Relaxed crystal structures

K2SeBr6 (Fm-3m), relaxed in r2SCAN+rVV10:
{"group": "Fm-3m", "cell": {"a": 10.358}, "sites": [["Se", "4a", 0, 0, 0], ["K", "8c", 0.25, 0.25, 0.25], ["Br", "24e", 0.2482, 0, 0]]}

CoSeBr2 (Fdd2), relaxed in r2SCAN+rVV10:
{"group": "Fdd2", "cell": {"a": 7.014, "b": 9.542, "c": 22.631}, "sites": [["Co", "8a", 0, 0, 0], ["Co", "8a", 0, 0, 0.8441], ["Se", "16b", 0.1676, 0.0073, 0.0912], ["Br", "16b", 0.007, 0.2878, 0.0207], ["Br", "16b", 0.2267, 0.037, 0.9216]]}

CoIrSe2Br4 (Fdd2), relaxed in r2SCAN+rVV10:
{"group": "Fdd2", "cell": {"a": 6.971, "b": 9.488, "c": 23.085}, "sites": [["Ir", "8a", 0, 0, 0], ["Co", "8a", 0, 0, 0.8407], ["Se", "16b", 0.1734, 0.0063, 0.091], ["Br", "16b", 0.0069, 0.2644, 0.0129], ["Br", "16b", 0.231, 0.0311, 0.9159]]}

CuCoSe2Br4 (Fdd2), relaxed in r2SCAN+rVV10:
{"group": "Fdd2", "cell": {"a": 6.969, "b": 9.782, "c": 22.395}, "sites": [["Cu", "8a", 0, 0, 0], ["Co", "8a", 0, 0, 0.8459], ["Se", "16b", 0.167, 0.0128, 0.0918], ["Br", "16b", 0.005, 0.3012, 0.0252], ["Br", "16b", 0.2272, 0.0412, 0.9242]]}

AlSeBr7 (R3m), relaxed in r2SCAN+rVV10:
{"group": "R3m", "cell": {"a": 7.656, "c": 18.82}, "sites": [["Al", "3a", 0, 0, 0], ["Se", "3a", 0, 0, 0.3959], ["Br", "3a", 0, 0, 0.12], ["Br", "9b", 0.1537, 0.8463, 0.4566], ["Br", "9b", 0.1619, 0.8381, 0.9514]]}

CoAuSe2Br4 (Fdd2), relaxed in r2SCAN+rVV10:
{"group": "Fdd2", "cell": {"a": 6.88, "b": 10.15, "c": 23.574}, "sites": [["Au", "8a", 0, 0, 0], ["Co", "8a", 0, 0, 0.846], ["Se", "16b", 0.1709, 0.0205, 0.0916], ["Br", "16b", 0.0114, 0.3103, 0.028], ["Br", "16b", 0.2323, 0.0439, 0.9197]]}

CuCoSe2Br4 (C2), relaxed in r2SCAN+rVV10:
{"group": "C2", "cell": {"a": 5.862, "b": 11.057, "c": 6.337, "beta": 108.39}, "sites": [["Cu", "2a", 0, 0, 0], ["Co", "2a", 0, 0.6927, 0], ["Se", "4c", 0.1768, 0.1861, 0.1492], ["Br", "4c", 0.32, 0.0458, 0.726], ["Br", "4c", 0.1863, 0.8497, 0.2618]]}

CuCoSe2Br4 (Cc), relaxed in r2SCAN+rVV10:
{"group": "Cc", "cell": {"a": 9.406, "b": 8.287, "c": 11.483, "beta": 117.62}, "sites": [["Cu", "4a", 0, 0.8313, 0], ["Co", "4a", 0.815, 0.0732, 0.1533], ["Se", "4a", 0.8971, 0.096, 0.9866], ["Se", "4a", 0.7469, 0.9089, 0.828], ["Br", "4a", 0.8483, 0.7908, 0.1646], ["Br", "4a", 0.0914, 0.885, 0.7963], ["Br", "4a", 0.0321, 0.5455, -0.0007], ["Br", "4a", 0.2736, 0.8633, 0.1495]]}

CoAuSe2Br4 (C2), relaxed in r2SCAN+rVV10:
{"group": "C2", "cell": {"a": 5.934, "b": 11.688, "c": 6.393, "beta": 110.51}, "sites": [["Au", "2a", 0, 0, 0], ["Co", "2a", 0, 0.6914, 0], ["Se", "4c", 0.1855, 0.1855, 0.151], ["Br", "4c", 0.3305, 0.0532, 0.7157], ["Br", "4c", 0.1959, 0.8394, 0.2651]]}

CoAuSe2Br4 (Cc), relaxed in r2SCAN+rVV10:
{"group": "Cc", "cell": {"a": 10.122, "b": 8.263, "c": 11.697, "beta": 117.48}, "sites": [["Au", "4a", 0, 0.835, 0], ["Co", "4a", 0.8141, 0.0717, 0.1539], ["Se", "4a", 0.8834, 0.101, 0.9853], ["Se", "4a", 0.7504, 0.9058, 0.8267], ["Br", "4a", 0.8482, 0.7889, 0.177], ["Br", "4a", 0.0744, 0.8761, 0.7713], ["Br", "4a", 0.0517, 0.5334, 0.0064], ["Br", "4a", 0.2751, 0.8626, 0.1478]]}

CoAuSe2Br4 (P21), relaxed in r2SCAN+rVV10:
{"group": "P2_1", "cell": {"a": 6.682, "b": 10.291, "c": 8.2, "beta": 135.13}, "sites": [["Au", "2a", 0.28, 0.991, 0.9548], ["Co", "2a", 0.7125, 0.1495, 0.8974], ["Se", "2a", 0.1009, 0.9964, 0.1361], ["Se", "2a", 0.9565, 0.8213, 0.8801], ["Br", "2a", 0.72, 0.1555, 0.6142], ["Br", "2a", 0.6946, 0.7923, 0.3434], ["Br", "2a", 0.692, 0.144, 0.1803], ["Br", "2a", 0.3727, -0.0343, 0.7079]]}

CoAuSe2Br4 (C2/c), relaxed in r2SCAN+rVV10:
{"group": "C2/c", "cell": {"a": 5.92, "b": 11.753, "c": 12.682, "beta": 109.96}, "sites": [["Au", "4e", 0, 0.8045, 0.25], ["Co", "4e", 0, 0.4969, 0.25], ["Se", "8f", 0.1843, 0.9891, 0.3259], ["Br", "8f", 0.3348, 0.8605, 0.1056], ["Br", "8f", 0.198, 0.6448, 0.3817]]}
